Relaxed structures from a DFT study of one Rh atom on free-standing pristine graphene

They can include metastable forms and reference structures, such as a clean host or a free molecule. Learned potentials proposed many of the starting structures, and made any amorphous part.

A slab (C72Rh, net moment 3 μB), relaxed in r2SCAN+rVV10:
73
Lattice="14.7285 0 0 -7.3642 12.7552 0 0 0 14" pbc="T T F"
C 1.255 0.692 6.136
C 3.701 0.698 6.118
C 6.153 0.698 6.108
C 8.604 0.698 6.102
C 11.049 0.69 6.096
C 13.513 0.683 6.109
C 0.021 1.405 6.133
C 2.475 1.407 6.122
C 4.927 1.408 6.111
C 7.378 1.408 6.108
C 9.828 1.406 6.107
C 12.275 1.396 6.103
C 0.03 2.837 6.103
C 2.477 2.827 6.107
C 4.927 2.825 6.108
C 7.378 2.825 6.111
C 9.83 2.826 6.122
C 12.284 2.827 6.132
C -1.207 3.55 6.109
C 1.256 3.543 6.095
C 3.7 3.534 6.102
C 6.152 3.534 6.108
C 8.604 3.535 6.118
C 11.049 3.54 6.136
C -1.21 4.966 6.103
C 1.248 4.958 6.085
C 3.7 4.952 6.094
C 6.152 4.951 6.106
C 8.606 4.951 6.119
C 11.059 4.953 6.127
C -2.44 5.665 6.115
C 0.02 5.667 6.088
C 2.473 5.663 6.087
C 4.925 5.66 6.097
C 7.378 5.66 6.112
C 9.832 5.662 6.121
C -2.44 7.079 6.109
C 0.017 7.081 6.089
C 2.472 7.079 6.085
C 4.925 7.076 6.094
C 7.379 7.077 6.109
C 9.834 7.078 6.117
C -3.668 7.787 6.114
C -1.211 7.788 6.099
C 1.244 7.788 6.085
C 3.698 7.785 6.087
C 6.152 7.785 6.1
C 8.607 7.785 6.114
C -3.666 9.202 6.114
C -1.211 9.203 6.1
C 1.243 9.203 6.087
C 3.696 9.2 6.085
C 6.152 9.2 6.099
C 8.608 9.201 6.114
C -4.893 9.91 6.117
C -2.439 9.911 6.109
C 0.015 9.911 6.094
C 2.469 9.909 6.084
C 4.923 9.907 6.089
C 7.38 9.908 6.109
C -4.891 11.326 6.122
C -2.437 11.327 6.112
C 0.016 11.328 6.097
C 2.468 11.325 6.086
C 4.921 11.321 6.088
C 7.38 11.323 6.115
C -6.118 12.035 6.128
C -3.665 12.036 6.119
C -1.212 12.037 6.106
C 1.241 12.035 6.094
C 3.693 12.03 6.085
C 6.151 12.021 6.104
Rh -1.216 2.112 7.916

A slab (C72Rh, net moment 3 μB), relaxed in r2SCAN+rVV10:
73
Lattice="14.7285 0 0 -7.3642 12.7552 0 0 0 14" pbc="T T F"
C 1.253 0.723 6.108
C 3.7 0.714 6.113
C 6.151 0.711 6.114
C 8.603 0.712 6.116
C 11.055 0.713 6.126
C 13.508 0.714 6.134
C 0.016 1.437 6.108
C 2.48 1.429 6.101
C 4.925 1.421 6.108
C 7.376 1.421 6.113
C 9.828 1.421 6.122
C 12.274 1.427 6.138
C 2.472 2.845 6.088
C 4.924 2.839 6.098
C 7.377 2.838 6.11
C 9.83 2.838 6.122
C 12.283 2.84 6.127
C 0.014 2.853 6.102
C 3.697 3.55 6.088
C 6.149 3.547 6.1
C 8.602 3.547 6.114
C 11.056 3.548 6.122
C -1.216 3.552 6.113
C 1.244 3.553 6.088
C -1.215 4.966 6.108
C 1.242 4.967 6.088
C 3.696 4.966 6.084
C 6.15 4.963 6.094
C 8.604 4.963 6.109
C 11.058 4.964 6.117
C -2.443 5.673 6.113
C 0.013 5.674 6.097
C 2.469 5.674 6.084
C 4.922 5.672 6.086
C 7.376 5.671 6.099
C 9.831 5.672 6.113
C -2.442 7.089 6.114
C 0.013 7.089 6.1
C 2.467 7.089 6.085
C 4.921 7.087 6.083
C 7.376 7.087 6.097
C 9.833 7.088 6.113
C -3.669 7.797 6.117
C -1.214 7.798 6.11
C 1.24 7.798 6.093
C 3.693 7.795 6.083
C 6.147 7.794 6.087
C 8.605 7.795 6.107
C -3.667 9.213 6.123
C -1.213 9.214 6.114
C 1.24 9.214 6.099
C 3.692 9.211 6.086
C 6.145 9.207 6.086
C 8.605 9.209 6.113
C -4.894 9.921 6.128
C -2.441 9.923 6.123
C 0.013 9.923 6.109
C 2.465 9.922 6.096
C 4.917 9.916 6.085
C 7.375 9.908 6.101
C -4.885 11.334 6.139
C -2.439 11.34 6.123
C 0.013 11.34 6.113
C 2.465 11.34 6.106
C 4.909 11.332 6.099
C 7.373 11.324 6.108
C -6.119 12.046 6.135
C -3.666 12.048 6.128
C -1.213 12.049 6.117
C 1.238 12.05 6.112
C 3.689 12.047 6.111
C 6.136 12.038 6.107
Rh 0.012 0.001 7.917
